Relaxed surfaces of YNi3P3 (I4/mmm)

Miller indices refer to the conventional cell with roughly a = 3.8 Å, c = 27.6 Å. A slab's termination, or an adsorbate's site, needn't be the most stable one. Unless it was free, the lattice is the bulk crystal's, which may come from another functional.

A (001) slab (6 Ni, 6 P and 2 Y atoms), relaxed in PBEsol:
14
Lattice="3.7833 0 0 0 3.7833 0 0 0 27.0481" pbc="T T F"
P 0 0 7.673
Ni 1.892 0 8.8
Ni 0 1.892 8.8
P 1.892 1.892 9.979
Y 0 0 11.164
P 1.892 1.892 12.329
Ni 1.892 0 13.524
Ni 0 1.892 13.524
P 0 0 14.719
Y 1.892 1.892 15.884
P 0 0 17.069
Ni 1.892 0 18.248
Ni 0 1.892 18.248
P 1.892 1.892 19.375

A (107) slab (24 Ni, 24 P and 8 Y atoms), relaxed in PBEsol:
56
Lattice="3.7833 0 0 -1.8916 19.1871 0 0 0 26.6002" pbc="T T F"
Ni 1.892 18.343 8.197
P 1.892 16.163 8.283
P 1.892 0.061 8.476
Ni 0 11.089 8.834
Y 0 14.137 8.772
P 0 8.864 8.972
P 1.892 12.059 9.09
Ni 0 17.042 9.094
Y 1.892 6.875 9.618
Ni 1.892 3.783 9.725
Ni 1.892 9.795 9.781
P 1.892 1.593 9.977
P 0 4.749 10.012
Ni 1.892 15.869 10.489
Ni 0 2.514 10.704
P 1.892 13.661 10.89
Ni 0 8.555 11.218
P 0 16.65 11.286
Y 0 11.509 11.484
P 0 6.38 11.764
Ni 0 14.473 11.758
P 1.892 9.403 12.022
Ni 1.892 1.235 12.148
Y 1.892 4.255 12.412
Ni 1.892 7.21 12.604
P 0 18.284 12.683
P 0 2.122 12.93
Ni 1.892 13.232 13.106
Ni 1.892 19.13 13.494
P 1.892 11.053 13.671
P 0 14.078 13.918
Ni 0 5.965 13.996
Y 0 8.92 14.188
Ni 0 11.94 14.452
P 0 3.772 14.578
P 1.892 6.795 14.836
Ni 0 17.889 14.842
Y 1.892 1.666 15.117
P 0 15.712 15.314
Ni 1.892 4.62 15.382
P 1.892 18.702 15.71
Ni 1.892 10.661 15.897
Ni 1.892 16.493 16.111
P 1.892 8.426 16.588
P 0 11.582 16.623
Ni 0 3.38 16.82
Ni 0 9.392 16.875
Y 0 6.3 16.982
P 0 1.116 17.51
Ni 0 15.32 17.506
P 1.892 4.311 17.628
Ni 1.892 2.086 17.766
Y 0 18.226 17.828
P 0 13.114 18.124
P 1.892 16.199 18.317
Ni 1.892 14.019 18.403

A (109) slab (30 Ni, 30 P and 10 Y atoms), relaxed in PBEsol:
70
Lattice="3.7833 0 0 -1.8916 21.9693 0 0 0 26.1815" pbc="T T F"
P 1.892 7.944 7.884
P 0 0.637 7.981
Ni 0 2.817 8.016
Ni 1.892 10.162 8.026
P 0 15.251 8.118
Y 0 5.89 8.252
Ni 0 17.431 8.295
P 1.892 3.743 8.372
P 0 11.088 8.401
Y 1.892 13.187 8.353
P 1.892 18.284 8.695
Ni 1.892 1.4 8.806
Ni 0 8.756 8.804
Ni 1.892 16.03 9.026
Ni 1.892 7.342 10.08
Ni 1.892 21.886 10.06
P 1.892 5.103 10.316
Ni 0 14.681 10.274
P 1.892 19.677 10.338
P 0 12.445 10.395
Y 0 2.899 10.712
Y 1.892 10.244 10.711
P 1.892 0.689 10.955
P 0 8.083 10.974
Ni 0 5.836 11.236
P 1.892 15.368 11.15
Ni 0 20.444 11.227
Ni 1.892 13.145 11.361
Ni 1.892 4.39 12.45
Ni 0 11.737 12.536
Ni 1.892 19.013 12.457
P 1.892 16.819 12.729
P 1.892 2.171 12.799
P 0 9.515 12.819
Y 1.892 7.321 13.08
Y 1.892 21.959 13.101
P 0 5.139 13.383
P 0 19.765 13.363
P 1.892 12.46 13.453
Ni 0 17.542 13.646
Ni 0 2.921 13.732
Ni 1.892 10.267 13.724
Ni 1.892 16.134 14.82
Ni 1.892 1.474 14.946
Ni 0 8.835 14.954
P 1.892 13.912 15.031
P 0 6.621 15.226
P 0 21.196 15.207
Y 1.892 4.411 15.47
Y 1.892 19.035 15.471
P 1.892 9.603 15.843
P 0 16.834 15.786
P 0 2.207 15.865
Ni 0 14.598 15.907
Ni 1.892 7.394 16.122
Ni 1.892 21.938 16.102
Ni 1.892 13.25 17.156
Ni 0 5.91 17.376
Ni 0 20.524 17.378
P 1.892 10.996 17.487
P 0 3.567 17.809
Y 1.892 16.093 17.828
P 0 18.191 17.78
Y 1.892 1.42 17.93
Ni 0 11.849 17.887
P 0 14.028 18.063
Ni 1.892 4.494 18.166
P 1.892 6.674 18.201
Ni 1.892 19.118 18.156
P 1.892 21.336 18.298

A (105) slab (24 Ni, 24 P and 8 Y atoms), relaxed in PBEsol:
56
Lattice="3.7833 0 0 -1.8916 16.8007 0 0 0 27.598" pbc="T T F"
P 0 16.274 7.663
Ni 0 0.231 8.381
Ni 0 6.415 8.391
P 1.892 7.351 8.54
Y 1.892 14.261 8.541
P 0 4.273 8.803
Ni 1.892 11.21 9.145
P 0 12.219 9.265
Y 1.892 2.296 9.526
Ni 1.892 5.258 9.466
P 1.892 9.098 9.781
Ni 0 16.151 9.93
Ni 0 10.135 10.345
P 0 0.344 10.551
P 0 14.075 10.732
Ni 0 4.308 11.028
Ni 1.892 15.048 11.424
P 1.892 5.231 11.686
Y 1.892 12.093 11.724
P 0 2.24 11.837
Ni 1.892 9.063 11.983
Ni 1.892 3.186 12.542
P 0 10.058 12.599
Y 1.892 0.206 12.762
P 1.892 7.036 12.852
Ni 0 14.01 12.982
Ni 0 7.996 13.5
P 1.892 14.995 13.67
P 0 11.978 13.928
Ni 0 2.177 14.098
Ni 1.892 12.964 14.616
P 1.892 3.137 14.746
Y 1.892 9.967 14.836
P 0 0.115 14.999
Ni 1.892 6.987 15.056
Ni 1.892 1.11 15.615
P 0 7.933 15.761
P 1.892 4.942 15.912
Y 0 14.881 15.874
Ni 0 11.925 16.174
Ni 0 5.865 16.57
P 1.892 12.898 16.866
P 0 9.829 17.047
Ni 0 0.038 17.253
Ni 1.892 10.823 17.668
P 1.892 1.075 17.817
Ni 1.892 4.915 18.132
Y 1.892 7.877 18.072
P 1.892 14.755 18.333
Ni 0 15.764 18.453
P 0 5.9 18.795
P 1.892 2.822 19.058
Y 0 12.713 19.057
Ni 0 3.758 19.207
Ni 0 9.942 19.217
P 1.892 10.7 19.935
